Relaxed point defects in K2CuVSe4 (Fddd)

Each is one defect in a periodic cell, named by the atoms that it adds and removes. Nearby atoms may have rearranged, and its site needn't be the most stable one. Unless it was free, the lattice is the bulk crystal's, which may come from another functional.

One Se vacancy (Cu6K12Se23V6, charge +2), loosely relaxed in r2SCAN+rVV10:
47
Lattice="-8.3822 6.5863 0 -8.3822 -6.5863 0 0 6.5863 11.6139" pbc="T T T"
K -3.537 -1.647 1.304
K -6.3 4.95 1.3
Se -6.241 -3.649 1.478
K -9.055 -1.658 1.469
Se -6.384 0.342 1.546
Se -11.959 0.288 1.59
Se -0.799 0.279 1.594
Se -9.011 2.999 1.578
Se -3.397 2.971 1.572
Cu -16.072 1.634 2.884
V -2.098 1.634 2.911
V -13.284 1.66 2.864
Cu -10.494 1.657 2.898
V -7.699 1.655 2.89
Cu -4.904 1.655 2.897
Se -9.009 0.305 4.213
Se -3.426 0.329 4.241
Se -11.983 3.01 4.196
Se -6.386 2.973 4.231
Se -0.774 2.954 4.242
Se -6.189 6.921 4.224
K -6.281 -1.646 4.483
K -9.115 4.894 4.477
K -3.508 4.938 4.502
K -7.612 1.453 6.955
K -13.244 1.753 7.034
K -10.529 8.359 7.044
Se -7.906 6.381 7.293
Se -10.614 -0.318 7.41
Se -4.885 3.602 7.369
Se -15.974 3.68 7.385
Se -13.221 6.215 7.415
Se -10.227 3.441 7.576
Cu -6.218 5.21 8.375
V -3.546 4.932 8.72
V -14.636 4.969 8.726
V -9.06 5.021 8.665
Cu -0.704 4.981 8.739
Cu -11.801 4.857 8.795
Se -7.572 -0.234 10.013
Se -4.94 6.268 10
Se -13.371 3.595 10.065
Se -10.604 10.216 10.051
Se -10.282 6.156 10.16
K -7.721 8.338 10.35
K -10.546 1.527 10.423
K -13.192 8.165 10.362

One V vacancy (Cu6K12Se24V5, charge -3, atomic moments summing to 1.4 μB), relaxed in r2SCAN+rVV10:
47
Lattice="-8.3822 6.5863 0 -8.3822 -6.5863 0 0 6.5863 11.6139" pbc="T T T"
K -3.487 -1.656 1.313
Se -6.16 0.39 1.436
Se -9.19 2.9 1.442
K -9.013 -1.233 1.458
K -6.344 4.522 1.455
Se -6.258 -3.578 1.558
Se -12.094 0.28 1.584
Se -3.268 3.018 1.583
Se -9.116 6.867 1.553
Cu -16.071 1.641 2.902
V -13.367 1.646 2.902
Cu -10.54 1.647 2.902
Cu -4.818 1.645 2.902
V -2.004 1.645 2.9
Se -9.114 -3.583 4.249
Se -3.267 0.27 4.218
Se -12.094 3.014 4.219
Se -6.254 6.866 4.247
K -6.345 -1.228 4.346
K -9.011 4.527 4.347
Se -9.201 0.384 4.366
Se -6.166 2.897 4.364
K -3.491 4.936 4.487
K -13.275 1.618 7.046
K -7.683 1.645 6.988
K -10.47 8.254 7.046
Se -10.549 -0.313 7.369
Se -15.951 3.62 7.359
Se -10.395 3.583 7.387
Se -4.811 3.597 7.364
Se -13.345 6.292 7.39
Se -7.79 6.255 7.365
V -14.652 4.939 8.707
Cu -11.868 4.935 8.709
V -9.092 4.936 8.709
Cu -6.291 4.932 8.709
V -3.49 4.935 8.707
Cu -0.68 4.934 8.71
Se -13.349 3.58 10.024
Se -10.395 6.291 10.029
Se -4.811 6.272 10.05
Se -10.551 10.181 10.047
Se -7.793 3.617 10.054
Se -15.954 6.25 10.06
K -10.472 1.619 10.369
K -7.683 8.228 10.427
K -13.28 8.255 10.369

One V vacancy (Cu6K12Se24V5, charge -2, atomic moments summing to 0.7 μB), relaxed in r2SCAN+rVV10:
47
Lattice="-8.3822 6.5863 0 -8.3822 -6.5863 0 0 6.5863 11.6139" pbc="T T T"
K -3.485 -1.654 1.349
K -9.029 -1.399 1.409
K -6.324 4.704 1.397
Se -6.254 0.335 1.542
Se -6.235 -3.592 1.563
Se -12.045 0.307 1.572
Se -0.754 0.291 1.559
Se -9.093 2.948 1.553
Se -3.308 2.999 1.571
Cu -16.069 1.639 2.904
V -13.335 1.645 2.903
Cu -4.869 1.64 2.888
V -2.031 1.647 2.901
Cu -10.487 1.651 2.896
Se -3.316 0.304 4.232
Se -6.316 2.895 4.213
Se -12.047 2.99 4.232
Se -0.75 2.993 4.246
Se -6.23 6.873 4.242
Se -9.091 0.356 4.257
K -6.326 -1.401 4.39
K -9.035 4.704 4.404
K -3.502 4.919 4.461
K -7.681 1.645 6.944
K -13.283 1.633 7.066
K -10.46 8.239 7.069
Se -10.564 -0.322 7.374
Se -15.962 3.615 7.367
Se -10.389 3.591 7.386
Se -4.794 3.603 7.366
Se -13.351 6.286 7.387
Se -7.775 6.267 7.38
V -14.66 4.939 8.706
Cu -11.867 4.938 8.708
V -9.083 4.937 8.71
Cu -6.278 4.933 8.711
V -3.492 4.933 8.722
Cu -0.692 4.931 8.713
Se -13.353 3.588 10.026
Se -7.78 3.612 10.046
Se -15.964 6.262 10.046
Se -10.389 6.284 10.032
Se -4.803 6.271 10.059
Se -10.556 10.181 10.058
K -13.287 8.244 10.347
K -10.463 1.635 10.352
K -7.683 8.234 10.47

One V vacancy (Cu6K12Se24V5, charge -4, atomic moments summing to 0.4 μB), relaxed in r2SCAN+rVV10:
47
Lattice="-8.3822 6.5863 0 -8.3822 -6.5863 0 0 6.5863 11.6139" pbc="T T T"
K -3.482 -1.658 1.3
K -9.028 -1.309 1.412
K -6.332 4.607 1.417
Se -6.179 0.3 1.483
Se -9.167 2.983 1.501
Se -6.244 -3.586 1.562
Se -12.078 0.298 1.568
Se -3.29 3 1.569
Se -9.127 6.877 1.555
Cu -16.07 1.639 2.903
V -13.353 1.646 2.902
Cu -10.511 1.644 2.9
Cu -4.857 1.643 2.901
V -2.02 1.644 2.899
Se -3.289 0.292 4.232
Se -12.074 2.994 4.234
Se -0.745 2.993 4.246
Se -6.24 6.873 4.244
Se -9.184 0.299 4.314
Se -6.193 2.978 4.31
K -6.332 -1.309 4.385
K -9.023 4.616 4.396
K -3.495 4.931 4.502
K -7.686 1.643 6.929
K -13.292 1.628 7.082
K -10.451 8.249 7.083
Se -10.553 -0.309 7.369
Se -15.967 3.609 7.352
Se -10.408 3.56 7.39
Se -4.806 3.589 7.367
Se -13.336 6.312 7.393
Se -7.77 6.27 7.361
V -14.654 4.936 8.708
Cu -11.867 4.936 8.709
V -9.088 4.935 8.709
Cu -6.284 4.932 8.708
V -3.49 4.934 8.707
Cu -0.685 4.933 8.709
Se -13.336 3.561 10.025
Se -10.406 6.315 10.025
Se -4.805 6.278 10.046
Se -10.554 10.176 10.047
Se -7.772 3.604 10.062
Se -15.969 6.267 10.059
K -10.454 1.627 10.332
K -13.295 8.248 10.335
K -7.682 8.233 10.487

One interstitial K atom (Cu6K13Se24V6, charge +1), relaxed in r2SCAN+rVV10:
49
Lattice="-8.3822 6.5863 0 -8.3822 -6.5863 0 0 6.5863 11.6139" pbc="T T T"
K -3.889 1.306 0.228
K -3.393 -1.895 1.345
K -9.04 -1.648 1.256
K -6.356 5.002 1.339
Se -6.235 -3.549 1.549
Se -11.988 0.392 1.5
Se -1.001 0.604 1.531
Se -8.977 2.968 1.594
Se -6.317 0.318 1.767
Se -3.477 3.453 2.175
Cu -10.512 1.642 2.902
Cu -16.128 1.74 2.885
V -13.323 1.667 2.853
V -7.726 1.661 2.997
V -2.143 1.844 3.136
Cu -4.954 1.796 3.203
Se -6.272 6.892 4.13
Se -9.049 0.283 4.24
Se -12.014 2.954 4.243
Se -3.412 0.386 4.363
Se -0.694 2.991 4.443
Se -6.559 3.056 4.383
K -9.17 5 4.464
K -6.278 -1.663 4.561
K -3.535 5.192 4.717
K -7.618 1.547 7.055
K -13.219 1.577 7.06
K -10.369 8.137 7.162
Se -4.662 3.394 7.268
Se -10.332 3.568 7.291
Se -7.703 6.198 7.258
Se -10.46 -0.463 7.351
Se -13.321 6.203 7.394
Se -7.493 10.081 7.439
Cu -6.244 4.727 8.438
V -3.419 4.764 8.624
V -9 4.894 8.62
Cu -0.621 4.819 8.741
V -14.592 4.867 8.737
Cu -11.786 4.884 8.674
K -10.063 1.506 9.823
Se -4.866 6.044 9.828
Se -7.686 3.56 9.945
Se -10.291 6.219 9.982
Se -10.527 10.082 10.038
Se -13.243 3.581 10.071
Se -15.918 6.166 10.082
K -13.264 8.18 10.29
K -7.664 8.177 10.335

One interstitial V atom (Cu6K12Se24V7, charge +5), relaxed in r2SCAN+rVV10:
49
Lattice="-8.3822 6.5863 0 -8.3822 -6.5863 0 0 6.5863 11.6139" pbc="T T T"
K -9.054 -1.672 1.336
Se -6.416 0.486 1.313
K -3.543 -1.828 1.414
Se -3.349 2.824 1.353
K -6.335 5.086 1.369
Se -6.222 -3.675 1.616
Se -11.959 0.222 1.637
Se -9.071 3.087 1.63
Se -9.174 6.694 1.674
Cu -4.907 1.664 2.758
V -2.109 1.451 2.9
Cu -16.088 1.568 2.919
Cu -10.479 1.598 2.901
V -7.703 1.812 2.872
V -13.277 1.587 2.958
Se -8.853 0.334 4.138
Se -6.28 3.059 4.129
Se -3.576 0.268 4.167
Se -0.9 2.889 4.155
Se -11.937 2.902 4.28
Se -6.229 6.874 4.296
K -6.327 -1.854 4.518
K -3.443 5.054 4.545
K -9.135 4.898 4.693
K -13.236 1.623 7.015
K -7.424 1.648 7.004
K -10.629 8.185 7.041
Se -10.427 -0.26 7.375
Se -4.834 3.871 7.403
Se -13.196 5.905 7.359
Se -7.651 10.097 7.379
Se -10.25 3.439 7.545
Se -7.822 6.348 7.498
V -14.686 4.814 8.641
Cu -0.642 4.937 8.711
V -3.372 5.033 8.665
Cu -11.815 4.651 8.843
V -9.028 4.911 8.828
Cu -6.242 5.176 8.819
Se -15.834 6.234 9.953
Se -10.581 10.272 10.025
Se -4.579 6.456 10.14
Se -13.513 3.448 10.185
Se -7.557 3.754 10.163
Se -10.492 6.098 10.151
K -9.94 1.547 10.325
K -8.121 8.291 10.257
K -13.195 8.218 10.406
V -4.857 8.231 11.56

One interstitial V atom (Cu6K12Se24V7, charge +4, atomic moments summing to 1.1 μB), loosely relaxed in r2SCAN+rVV10:
49
Lattice="-8.3822 6.5863 0 -8.3822 -6.5863 0 0 6.5863 11.6139" pbc="T T T"
K -9.064 -1.672 1.295
K -3.497 -1.822 1.397
Se -6.367 0.374 1.427
Se -3.386 2.894 1.44
K -6.319 5.066 1.375
Se -6.204 -3.644 1.608
Se -11.959 0.248 1.621
Se -9.024 3.047 1.621
Se -9.163 6.753 1.631
Cu -4.887 1.641 2.828
V -2.093 1.486 2.9
Cu -16.073 1.592 2.907
V -13.273 1.604 2.946
Cu -10.47 1.603 2.908
V -7.685 1.757 2.893
Se -8.877 0.316 4.164
Se -3.499 0.251 4.191
Se -0.874 2.906 4.168
Se -6.295 3.02 4.177
Se -11.933 2.912 4.276
Se -6.223 6.882 4.282
K -6.313 -1.826 4.531
K -3.45 5.044 4.544
K -9.098 4.905 4.656
K -13.248 1.623 7.031
K -7.479 1.652 7.044
K -10.599 8.182 7.064
Se -10.457 -0.267 7.383
Se -4.794 3.785 7.398
Se -13.281 6.029 7.374
Se -7.642 10.115 7.391
Se -10.279 3.482 7.484
Se -7.804 6.33 7.463
V -14.687 4.832 8.676
Cu -0.657 4.938 8.713
V -3.397 5.02 8.681
Cu -11.829 4.747 8.766
V -9.041 4.919 8.783
Cu -6.249 5.083 8.768
Se -15.872 6.212 10.013
Se -10.581 10.264 10.041
Se -13.39 3.474 10.129
Se -7.619 3.692 10.109
Se -10.469 6.149 10.103
Se -4.706 6.384 10.12
K -10.043 1.558 10.281
K -8.055 8.28 10.256
K -13.221 8.215 10.392
V -4.867 8.216 11.607

Se in place of one K atom (Cu6K11Se25V6, charge +1), loosely relaxed in r2SCAN+rVV10:
48
Lattice="-8.3822 6.5863 0 -8.3822 -6.5863 0 0 6.5863 11.6139" pbc="T T T"
Se -8.932 2.467 1.109
K -6.349 4.855 1.136
K -3.472 -1.714 1.202
Se -11.99 0.163 1.501
Se -6.2 -3.71 1.572
K -9.092 -1.928 1.642
Se -6.247 0.108 1.618
Se -3.369 2.873 1.571
Se -9.169 6.719 1.627
Cu -10.413 1.473 2.737
V -7.642 1.442 2.817
Cu -16.029 1.485 2.914
V -2.086 1.52 2.925
V -13.207 1.558 2.853
Cu -4.874 1.605 2.894
Se -6.488 2.986 4.022
Se -11.792 2.901 4.087
Se -8.953 0.197 4.197
Se -6.09 6.84 4.243
Se -3.441 0.271 4.276
Se -0.74 2.802 4.276
K -6.144 -1.758 4.547
K -3.484 4.862 4.533
K -9.105 4.973 4.588
K -7.65 1.66 6.99
K -13.339 1.755 7.126
K -10.434 8.531 7.105
Se -7.773 6.452 7.235
Se -10.605 -0.155 7.317
Se -15.973 3.859 7.313
Se -4.885 3.737 7.401
Se -10.325 3.693 7.503
Se -13.25 6.412 7.454
V -9.076 5.232 8.614
V -14.655 5.08 8.713
V -3.503 5.092 8.677
Cu -6.289 5.208 8.675
Cu -0.689 5.166 8.665
Cu -11.91 4.945 8.762
Se -10.464 6.688 9.827
Se -7.565 -0.115 10.018
Se -13.423 3.619 9.988
Se -4.753 6.453 10.018
Se -10.537 10.378 9.982
Se -7.822 4.217 10.235
K -10.378 1.731 10.34
K -13.323 8.451 10.302
Se -8.454 7.025 11.283

Se in place of one K atom (Cu6K11Se25V6, charge +3, atomic moments summing to 1.4 μB), relaxed in r2SCAN+rVV10:
48
Lattice="-8.3822 6.5863 0 -8.3822 -6.5863 0 0 6.5863 11.6139" pbc="T T T"
Se -7.262 2.124 0.046
K -9.112 -1.778 1.201
K -3.494 -1.602 1.176
K -6.412 5.097 1.279
Se -6.434 0.295 1.368
Se -9.186 2.84 1.435
Se -6.178 -3.591 1.538
Se -3.442 2.924 1.55
Se -12.057 0.156 1.577
Se -0.771 0.32 1.552
Cu -10.491 1.396 2.813
Cu -4.931 1.559 2.81
V -7.689 1.68 2.831
V -2.141 1.594 2.879
Cu -16.072 1.69 2.895
V -13.237 1.657 2.867
Se -11.758 2.971 4.046
Se -8.852 0.24 4.116
Se -3.497 0.213 4.131
Se -6.387 3.017 4.077
Se -0.856 2.913 4.253
Se -6.172 7.074 4.323
K -3.531 4.917 4.489
K -6.323 -1.977 4.628
K -8.988 5.159 4.575
K -7.684 1.67 7.013
K -10.578 8.189 7.084
K -13.161 1.721 7.153
Se -10.52 -0.352 7.344
Se -10.38 3.768 7.258
Se -13.413 6.124 7.255
Se -4.866 3.646 7.355
Se -7.757 6.436 7.523
Se -7.604 10.005 7.595
V -14.701 4.928 8.727
V -3.5 4.941 8.663
Cu -0.71 4.881 8.708
Cu -11.865 4.999 8.668
V -9.062 4.982 8.695
Cu -6.293 5.003 8.708
Se -7.653 -0.24 9.92
Se -7.761 3.569 9.935
Se -4.778 6.314 9.976
Se -10.61 10.155 9.971
Se -10.403 6.23 10.065
Se -13.297 3.803 10.15
K -10.472 1.675 10.293
K -13.28 8.188 10.299

Se in place of one K atom (Cu6K11Se25V6, charge -1), relaxed in r2SCAN+rVV10:
48
Lattice="-8.3822 6.5863 0 -8.3822 -6.5863 0 0 6.5863 11.6139" pbc="T T T"
K -6.29 4.867 1.184
K -8.89 -1.596 1.327
K -3.493 -1.581 1.297
Se -6.13 -3.588 1.542
Se -0.787 0.356 1.532
Se -6.331 0.435 1.589
Se -9.007 3.01 1.647
Se -3.388 3.052 1.587
Se -11.918 0.323 1.654
Cu -16.047 1.681 2.843
V -13.258 1.66 2.932
V -7.656 1.706 2.948
V -2.069 1.702 2.88
Cu -10.457 1.667 3.001
Cu -4.859 1.727 2.956
Se -9.121 -3.554 4.192
Se -3.346 0.375 4.25
Se -6.226 6.895 4.188
Se -8.931 0.328 4.285
Se -11.986 2.975 4.315
Se -6.352 3.069 4.269
K -6.212 -1.563 4.471
K -9.127 4.905 4.513
K -3.455 4.983 4.568
K -13.457 1.613 7.137
K -7.631 1.704 7.069
Se -16.058 3.805 7.249
Se -7.674 6.079 7.218
K -10.263 8.257 7.17
Se -13.336 6.33 7.332
Se -10.609 -0.16 7.407
Se -4.631 3.546 7.396
Se -10.307 3.58 7.415
Cu -12.045 4.749 8.482
Cu -6.193 4.856 8.632
V -14.713 5.001 8.639
V -3.454 5.011 8.74
Cu -0.702 5.104 8.696
V -8.965 4.952 8.799
Se -13.524 3.487 9.886
Se -7.54 -0.206 10.013
Se -7.646 3.513 9.976
Se -4.852 6.268 10.037
Se -9.066 7.019 10.116
Se -10.491 10.364 10.104
K -10.523 1.729 10.317
K -13.074 8.205 10.31
Se -10.851 5.481 10.434

Se in place of one K atom (Cu6K11Se25V6, charge +2, atomic moments summing to 0.7 μB), loosely relaxed in r2SCAN+rVV10:
48
Lattice="-8.3822 6.5863 0 -8.3822 -6.5863 0 0 6.5863 11.6139" pbc="T T T"
Se -8.946 2.487 1.125
K -6.336 4.82 1.151
K -3.491 -1.721 1.251
Se -11.979 0.151 1.494
Se -6.203 -3.726 1.581
Se -6.255 0.134 1.595
Se -3.361 2.895 1.575
Se -9.184 6.712 1.623
K -9.081 -1.924 1.664
Cu -10.42 1.466 2.739
V -7.648 1.454 2.824
Cu -16.039 1.464 2.907
V -13.217 1.524 2.851
V -2.092 1.52 2.923
Cu -4.876 1.626 2.877
Se -6.488 2.983 4.032
Se -11.811 2.855 4.111
Se -8.947 0.194 4.196
Se -6.109 6.78 4.205
Se -3.464 0.271 4.26
Se -0.731 2.779 4.28
K -6.122 -1.747 4.498
K -3.477 4.84 4.506
K -9.16 4.917 4.56
K -7.634 1.65 6.964
K -13.372 1.77 7.037
K -10.424 8.527 7.087
Se -15.98 3.958 7.248
Se -7.778 6.38 7.183
Se -10.585 -0.164 7.309
Se -4.898 3.775 7.419
Se -13.217 6.444 7.503
Se -10.324 3.64 7.557
V -9.083 5.217 8.62
V -14.635 5.095 8.711
V -3.507 5.123 8.668
Cu -6.297 5.244 8.694
Cu -0.679 5.175 8.662
Cu -11.892 4.933 8.791
Se -10.435 6.706 9.818
Se -13.446 3.585 9.95
Se -4.754 6.499 9.99
Se -10.543 10.434 9.99
Se -7.567 -0.169 10.06
Se -7.809 4.299 10.284
K -13.323 8.427 10.34
K -10.335 1.751 10.402
Se -8.43 7.055 11.316

Se in place of one K atom (Cu6K11Se25V6, charge +4, atomic moments summing to 0.7 μB), relaxed in r2SCAN+rVV10:
48
Lattice="-8.3822 6.5863 0 -8.3822 -6.5863 0 0 6.5863 11.6139" pbc="T T T"
K -8.992 -1.814 1.213
K -3.479 -1.595 1.155
Se -6.343 0.379 1.34
Se -9.067 2.861 1.331
K -6.464 5.129 1.342
Se -6.159 -3.617 1.498
Se -0.78 0.372 1.521
Se -12.03 0.148 1.568
Se -3.388 3.022 1.617
Cu -10.441 1.441 2.699
V -13.193 1.671 2.837
V -7.664 1.678 2.814
Cu -4.909 1.656 2.805
V -2.133 1.603 2.903
Cu -16.056 1.693 2.889
Se -11.689 3.004 3.966
Se -8.864 0.243 4.051
Se -3.536 0.216 4.093
Se -6.41 3.042 4.078
Se -0.831 2.834 4.335
Se -6.13 7.129 4.333
K -3.492 4.938 4.506
K -6.365 -2.067 4.602
K -8.958 5.262 4.585
K -7.681 1.664 6.947
K -13.131 1.753 7.115
K -10.68 8.131 7.097
Se -10.419 3.856 7.2
Se -13.424 5.887 7.218
Se -4.891 3.673 7.338
Se -10.511 -0.348 7.369
Se -7.799 6.47 7.595
Se -7.646 9.865 7.865
Cu -11.887 4.913 8.715
V -9.076 4.961 8.706
Cu -6.314 5.006 8.71
V -3.531 4.955 8.657
V -14.734 4.886 8.814
Cu -0.743 4.892 8.771
Se -7.668 -0.172 9.868
Se -7.765 3.511 9.875
Se -4.806 6.344 9.956
Se -10.667 10.149 9.972
Se -10.461 6.096 10.151
K -10.529 1.719 10.325
Se -13.29 3.937 10.341
K -13.272 8.162 10.309
Se -7.324 8.567 11.438

Se in place of one Cu atom (Cu5K12Se25V6, charge +3), relaxed in r2SCAN+rVV10:
48
Lattice="-8.3822 6.5863 0 -8.3822 -6.5863 0 0 6.5863 11.6139" pbc="T T T"
K -3.483 -1.655 1.13
K -9.088 -1.56 1.164
K -6.273 4.854 1.177
Se -6.064 -3.576 1.593
Se -11.849 0.314 1.577
Se -6.384 0.283 1.568
Se -0.926 0.3 1.558
Se -8.966 2.998 1.566
Se -3.527 2.983 1.573
Se -16.07 1.627 2.891
Cu -10.373 1.645 2.901
V -7.677 1.64 2.901
Cu -4.983 1.634 2.906
V -2.323 1.646 2.891
V -13.045 1.655 2.908
Se -8.972 0.282 4.232
Se -3.503 0.307 4.23
Se -11.834 2.987 4.229
Se -6.384 2.988 4.242
Se -0.906 3 4.199
Se -6.056 6.89 4.236
K -6.262 -1.562 4.633
K -9.072 4.852 4.632
K -3.493 4.936 4.675
K -7.685 1.643 7.132
K -13.264 1.669 7.242
K -10.482 8.214 7.237
Se -10.564 -0.308 7.38
Se -15.978 3.611 7.361
Se -10.393 3.595 7.387
Se -4.801 3.599 7.382
Se -13.354 6.289 7.395
Se -7.765 6.273 7.365
V -14.67 4.941 8.71
Cu -11.869 4.941 8.709
V -9.077 4.94 8.707
Cu -6.285 4.94 8.71
V -3.491 4.939 8.709
Cu -0.688 4.943 8.709
Se -13.353 3.594 10.027
Se -10.391 6.288 10.025
Se -4.799 6.276 10.041
Se -10.56 10.186 10.034
Se -7.769 3.608 10.052
Se -15.978 6.272 10.058
K -10.489 1.672 10.172
K -13.267 8.215 10.183
K -7.68 8.231 10.286

Se in place of one Cu atom (Cu5K12Se25V6, charge +1), loosely relaxed in r2SCAN+rVV10:
48
Lattice="-8.3822 6.5863 0 -8.3822 -6.5863 0 0 6.5863 11.6139" pbc="T T T"
K -6.241 4.897 1.123
K -9.014 -1.734 1.222
K -3.421 -1.589 1.238
Se -5.957 -3.709 1.395
Se -3.506 2.946 1.439
Se -11.771 0.232 1.53
Se -6.428 0.266 1.528
Se -8.964 3.056 1.582
Se -0.368 1.124 1.942
V -13.12 1.582 2.744
Cu -4.944 1.58 2.804
Cu -10.398 1.656 2.896
V -7.669 1.664 2.885
V -2.296 1.919 3.026
Se -6.05 6.616 3.954
Se -3.423 0.307 4.16
Se -11.96 2.927 4.184
Se -6.32 2.959 4.195
Se -8 8.096 4.171
Se -8.943 0.364 4.26
K -6.281 -1.692 4.43
Se -1.302 3.466 4.381
K -9.102 4.851 4.533
K -3.672 5.128 4.792
K -13.284 1.609 7.071
K -7.645 1.64 7.079
K -10.502 8.182 7.119
Se -15.996 3.577 7.314
Se -10.38 3.572 7.319
Se -13.372 6.229 7.313
Se -7.732 6.233 7.34
Se -10.561 -0.315 7.417
Se -4.786 3.557 7.424
Cu -11.871 4.909 8.637
V -14.681 4.91 8.651
V -9.068 4.903 8.655
Cu -6.275 4.911 8.719
V -3.486 4.915 8.738
Cu -0.698 4.886 8.695
Se -13.364 3.541 9.931
Se -7.781 3.555 9.997
Se -15.987 6.232 10.02
Se -10.382 6.225 9.985
Se -4.801 6.263 10.047
Se -10.557 10.162 10.056
K -10.495 1.656 10.152
K -13.217 8.149 10.231
K -7.714 8.214 10.3

Se in place of one V atom (Cu6K12Se25V5, charge +1), loosely relaxed in r2SCAN+rVV10:
48
Lattice="-8.3822 6.5863 0 -8.3822 -6.5863 0 0 6.5863 11.6139" pbc="T T T"
K -9.066 -1.629 1.274
K -6.293 4.917 1.274
K -3.475 -1.653 1.367
Se -6.303 0.341 1.428
Se -9.036 2.938 1.455
Se -6.214 -3.601 1.551
Se -12.019 0.279 1.574
Se -0.756 0.324 1.551
Se -3.35 3.005 1.58
V -13.31 1.648 2.898
Cu -10.606 1.618 2.909
Se -7.66 1.639 2.903
Cu -4.755 1.635 2.902
V -2.052 1.646 2.904
Cu -16.067 1.663 2.9
Se -3.342 0.275 4.224
Se -12.002 2.997 4.224
Se -6.224 6.909 4.247
Se -9.025 0.325 4.349
Se -0.766 2.982 4.254
Se -6.311 2.94 4.383
K -3.497 4.937 4.432
K -6.278 -1.634 4.529
K -9.06 4.916 4.529
K -13.263 1.672 7.085
K -10.482 8.205 7.084
K -7.694 1.637 7.205
Se -4.818 3.616 7.348
Se -10.553 -0.337 7.354
Se -15.978 3.603 7.376
Se -10.385 3.605 7.375
Se -13.361 6.278 7.381
Se -7.762 6.274 7.384
V -14.666 4.94 8.707
Cu -11.869 4.94 8.709
V -9.081 4.938 8.709
Cu -6.278 4.936 8.709
V -3.494 4.934 8.707
Cu -0.693 4.934 8.708
Se -13.361 3.602 10.037
Se -7.764 3.601 10.035
Se -15.983 6.271 10.039
Se -10.383 6.273 10.041
Se -4.813 6.253 10.066
Se -10.553 10.201 10.057
K -7.684 8.234 10.213
K -10.484 1.67 10.33
K -13.27 8.204 10.329

Se in place of one V atom (Cu6K12Se25V5, charge -3), relaxed in r2SCAN+rVV10:
48
Lattice="-8.3822 6.5863 0 -8.3822 -6.5863 0 0 6.5863 11.6139" pbc="T T T"
K -9.043 -1.716 1.313
K -3.525 -1.608 1.267
Se -9.294 3.361 1.449
Se -6.231 -3.608 1.544
Se -6.037 0.176 1.514
Se -0.727 0.307 1.526
K -6.284 4.654 1.519
Se -12.025 0.332 1.61
Se -3.336 2.943 1.577
Se -8.209 1.16 2.334
Cu -16.059 1.635 2.897
V -2.009 1.619 2.897
V -13.347 1.665 2.93
Cu -10.618 1.826 2.895
Cu -4.776 1.659 3.032
Se -9.118 -3.594 4.235
Se -3.25 0.246 4.25
Se -12.115 3.073 4.27
Se -6.232 6.886 4.26
K -6.338 -1.348 4.439
Se -9.28 0.268 4.401
Se -6.134 3.055 4.418
K -8.957 4.694 4.445
K -3.517 4.892 4.493
K -7.641 1.685 6.95
K -10.483 8.264 7.036
K -13.276 1.614 7.066
Se -10.55 -0.292 7.326
Se -15.944 3.613 7.352
Se -10.397 3.587 7.392
Se -4.817 3.604 7.365
Se -13.335 6.293 7.413
Se -7.805 6.286 7.391
V -14.66 4.935 8.712
Cu -11.874 4.918 8.735
V -9.089 4.931 8.715
V -3.493 4.943 8.674
Cu -0.687 4.95 8.659
Cu -6.292 4.951 8.701
Se -13.373 3.577 10.048
Se -7.768 3.579 10.013
Se -15.971 6.252 10.04
Se -4.797 6.311 9.998
Se -10.557 10.172 9.974
Se -10.39 6.247 10.076
K -10.47 1.594 10.324
K -13.256 8.241 10.368
K -7.718 8.222 10.519

Se in place of one V atom (Cu6K12Se25V5, charge -2, atomic moments summing to 0.7 μB), relaxed in r2SCAN+rVV10:
48
Lattice="-8.3822 6.5863 0 -8.3822 -6.5863 0 0 6.5863 11.6139" pbc="T T T"
K -9.068 -1.892 1.19
K -3.512 -1.659 1.275
Se -6.244 -3.598 1.526
K -6.216 4.731 1.506
Se -9.131 6.845 1.534
Se -6.057 0.312 1.558
Se -11.986 0.38 1.626
Se -3.353 2.919 1.579
Se -9.129 3.27 1.565
Se -8.317 0.968 2.197
Cu -16.071 1.619 2.868
V -2.031 1.593 2.897
V -13.348 1.697 2.924
Cu -10.644 1.848 2.986
Cu -4.817 1.731 3.102
Se -0.746 2.969 4.215
Se -6.222 6.914 4.247
Se -3.29 0.255 4.254
Se -12.148 3.126 4.277
Se -9.227 0.349 4.422
Se -6.156 3.107 4.445
K -6.364 -1.361 4.464
K -8.955 4.753 4.508
K -3.48 4.928 4.472
K -7.625 1.7 7.003
K -10.478 8.253 7.046
K -13.28 1.633 7.067
Se -10.534 -0.286 7.332
Se -15.952 3.617 7.359
Se -10.407 3.594 7.371
Se -4.786 3.607 7.352
Se -13.341 6.293 7.418
Se -7.795 6.282 7.382
V -14.66 4.936 8.72
Cu -11.873 4.919 8.731
V -9.087 4.921 8.693
Cu -6.287 4.927 8.675
Cu -0.687 4.947 8.68
V -3.489 4.954 8.678
Se -7.765 3.537 9.963
Se -13.366 3.578 10.048
Se -4.822 6.294 9.998
Se -10.564 10.185 10.003
Se -15.968 6.243 10.06
Se -10.375 6.23 10.073
K -10.481 1.577 10.309
K -13.249 8.223 10.351
K -7.721 8.258 10.412

K in place of one Se atom (Cu6K13Se23V6, charge +1), relaxed in r2SCAN+rVV10:
48
Lattice="-8.3822 6.5863 0 -8.3822 -6.5863 0 0 6.5863 11.6139" pbc="T T T"
K -3.41 -1.636 1.298
K -6.33 5.006 1.264
Se -0.763 0.484 1.407
Se -6.089 -3.499 1.56
Se -6.385 0.37 1.583
Se -8.992 3.027 1.598
Se -3.413 3.096 1.57
K -9.126 -1.474 1.652
Se -11.926 0.303 1.671
V -2.081 1.731 2.833
Cu -16.048 1.758 2.813
V -13.247 1.683 2.927
V -7.671 1.708 2.932
Cu -4.874 1.698 2.878
Cu -10.463 1.701 2.962
Se -3.349 0.338 4.134
Se -9.153 -3.555 4.2
Se -6.34 3.047 4.219
Se -6.247 6.949 4.162
Se -8.973 0.386 4.298
Se -11.961 2.986 4.306
K -6.218 -1.578 4.484
K -9.101 4.924 4.491
K -3.572 4.947 4.582
K -7.557 1.48 6.941
K -10.535 8.397 6.958
K -13.329 1.706 7.066
Se -7.846 6.568 7.16
Se -15.998 3.751 7.318
Se -10.767 -0.371 7.427
Se -13.139 6.146 7.374
Se -10.173 3.343 7.51
Se -4.977 3.444 7.503
V -9.069 5.142 8.374
Cu -6.489 4.964 8.496
V -14.625 4.976 8.661
Cu -0.741 5.018 8.711
Cu -11.797 4.733 8.784
V -3.634 4.823 8.767
Se -7.542 -0.167 9.925
Se -13.443 3.583 10.057
Se -5.094 6.038 10.077
Se -10.557 10.19 10.058
K -10.96 1.472 10.332
Se -10.099 5.852 10.275
K -12.794 7.867 10.325
K -7.759 8.249 10.315
K -7.88 2.955 10.673
